Relaxed structures: P42/mnm IrO2(100) on Amm2 BaTiO3(010)

3 cells of IrO2(100) on 2 of BaTiO3(010), with [01-1] along [001]; the film is strained by +3.8% and +2.6% in the plane and −4.6% along its normal. The learned potential PET-MAD placed the film on the substrate, for up to three pairs of terminations. DFT then relaxed up to 6 Å on each side of the interface, with the rest of the substrate held and the rest of the film rigid, and the same atoms of each slab alone.

The interface (14 Ba, 18 Ir, 78 O and 14 Ti atoms), relaxed in r2SCAN+rVV10:
124
Lattice="0 5.6833 0 -7.9432 0 0 0 0 46.08" pbc="T T F"
O -5.959 1.417 6.649
O -1.988 1.417 6.649
Ba -7.94 0.006 7.708
Ba -3.968 0.006 7.708
O -3.977 3.015 7.806
O -0.005 3.015 7.806
Ti -5.948 2.628 7.891
Ti -1.976 2.628 7.891
O -5.961 4.432 9.192
O -1.989 4.432 9.192
O -5.957 1.513 9.311
O -1.985 1.513 9.311
O -3.975 0.065 10.641
O -0.003 0.065 10.641
Ti -5.951 5.599 10.638
Ti -1.98 5.599 10.638
Ba -7.94 2.854 10.691
Ba -3.969 2.854 10.691
O -5.957 1.513 12.101
O -1.986 1.513 12.101
O -5.957 4.354 12.055
O -1.986 4.354 12.055
Ba -3.972 0.007 13.495
Ba 0 0.007 13.495
Ti -5.957 2.783 13.495
Ti -1.986 2.783 13.495
O -3.972 2.919 13.495
O 0 2.919 13.495
O -5.957 1.513 14.889
O -1.986 1.513 14.889
O -5.957 4.354 14.936
O -1.986 4.354 14.936
O -3.972 0.078 16.329
O 0 0.078 16.329
Ba -3.972 2.849 16.329
Ba 0 2.849 16.329
Ti -5.957 5.625 16.329
Ti -1.986 5.625 16.329
O -5.957 4.354 17.723
O -1.986 4.354 17.723
O -5.957 1.513 17.77
O -1.986 1.513 17.77
Ba -3.972 0.007 19.164
Ba 0 0.007 19.164
Ti -5.957 2.783 19.164
Ti -1.986 2.783 19.164
O -3.972 2.919 19.164
O 0 2.919 19.164
O -5.96 1.519 20.532
O -1.994 1.514 20.577
O -5.962 4.356 20.623
O -1.995 4.351 20.617
O -3.976 0.072 22.016
O -0.059 0.077 21.977
Ba -7.894 2.862 21.998
Ba -3.99 2.851 21.96
Ti -1.936 5.626 21.968
Ti -5.897 5.638 22.059
O -6.014 1.493 23.368
O -6.015 4.412 23.44
O -1.971 4.351 23.435
O -1.954 1.46 23.546
O -4.095 2.997 24.524
Ti -1.905 2.859 24.734
Ba -7.918 0.038 24.801
Ba -3.885 0.046 24.87
Ti -5.834 2.723 24.876
O -0.02 3.004 24.881
O -5.83 1.05 25.932
O -2.554 2.331 26.344
O -5.448 3.322 26.787
O -2.49 4.97 26.804
O -0.165 1.335 27.072
Ir -6.279 1.651 27.733
Ir -3.498 3.444 27.674
Ir -0.918 5.394 27.92
O -4.418 1.841 28.486
O -1.724 3.7 28.597
O -7.008 5.632 28.597
O -1.801 0.973 29.043
O -4.393 4.687 28.99
O -7.033 2.771 29.144
Ir -3.599 0.654 29.851
Ir -0.925 2.551 29.928
Ir -6.194 4.438 29.886
O -5.38 0.396 30.706
O -2.759 2.288 30.722
O -0.081 4.192 30.74
O -0.089 1.336 31.21
O -5.375 3.229 31.193
O -2.746 5.137 31.176
Ir -6.214 1.594 32.03
Ir -3.573 3.493 32.028
Ir -0.925 5.388 32.032
O -4.401 1.851 32.857
O -1.754 3.745 32.857
O -7.049 5.639 32.857
O -1.755 0.902 33.335
O -7.05 2.797 33.335
O -4.402 4.691 33.335
Ir -3.572 0.65 34.163
Ir -0.924 2.545 34.163
Ir -6.22 4.439 34.163
O -5.38 0.388 35.022
O -2.732 2.282 35.022
O -0.084 4.177 35.022
O -0.081 1.329 35.442
O -5.377 3.223 35.442
O -2.729 5.117 35.442
Ir -6.223 1.599 36.307
Ir -3.575 3.493 36.307
Ir -0.928 5.388 36.307
O -7.093 0.01 37.217
O -4.445 1.904 37.217
O -1.798 3.799 37.217
O -1.759 0.892 37.596
O -7.055 2.787 37.596
O -4.407 4.681 37.596
Ir -3.605 0.682 38.425
Ir -0.957 2.577 38.425
Ir -6.252 4.471 38.425
O -5.244 0.183 39.394
O -2.597 2.078 39.394
O -7.892 3.972 39.394

The strained slab of P42/mnm IrO2(100) alone (18 Ir and 36 O atoms), relaxed in r2SCAN+rVV10:
54
Lattice="0 5.6833 0 -7.9432 0 0 0 0 25.6" pbc="T T F"
O -0.01 1.208 6.569
O -5.306 3.102 6.569
O -2.658 4.997 6.569
Ir -6.243 1.609 7.478
Ir -3.595 3.503 7.478
Ir -0.947 5.398 7.478
O -4.394 1.82 8.279
O -1.747 3.715 8.279
O -7.042 5.609 8.279
O -1.781 0.934 8.71
O -7.077 2.829 8.71
O -4.429 4.723 8.71
Ir -3.573 0.643 9.593
Ir -0.926 2.538 9.593
Ir -6.221 4.432 9.593
O -5.381 0.376 10.439
O -2.733 2.27 10.439
O -0.086 4.164 10.439
O -0.08 1.317 10.884
O -5.376 3.212 10.884
O -2.728 5.106 10.884
Ir -6.216 1.581 11.733
Ir -3.568 3.476 11.733
Ir -0.92 5.37 11.733
O -4.399 1.835 12.56
O -1.751 3.729 12.56
O -7.047 5.623 12.56
O -1.752 0.886 13.038
O -7.048 2.781 13.038
O -4.4 4.675 13.038
Ir -3.57 0.634 13.866
Ir -0.922 2.529 13.866
Ir -6.217 4.423 13.866
O -5.377 0.372 14.726
O -2.73 2.266 14.726
O -0.082 4.161 14.726
O -0.079 1.312 15.146
O -5.374 3.207 15.146
O -2.727 5.101 15.146
Ir -6.221 1.583 16.01
Ir -3.573 3.477 16.01
Ir -0.925 5.372 16.01
O -4.443 1.888 16.92
O -1.795 3.783 16.92
O -7.091 5.677 16.92
O -1.757 0.876 17.3
O -7.052 2.771 17.3
O -4.405 4.665 17.3
Ir -3.602 0.666 18.128
Ir -0.955 2.561 18.128
Ir -6.25 4.455 18.128
O -5.242 0.167 19.097
O -2.594 2.062 19.097
O -7.89 3.956 19.097
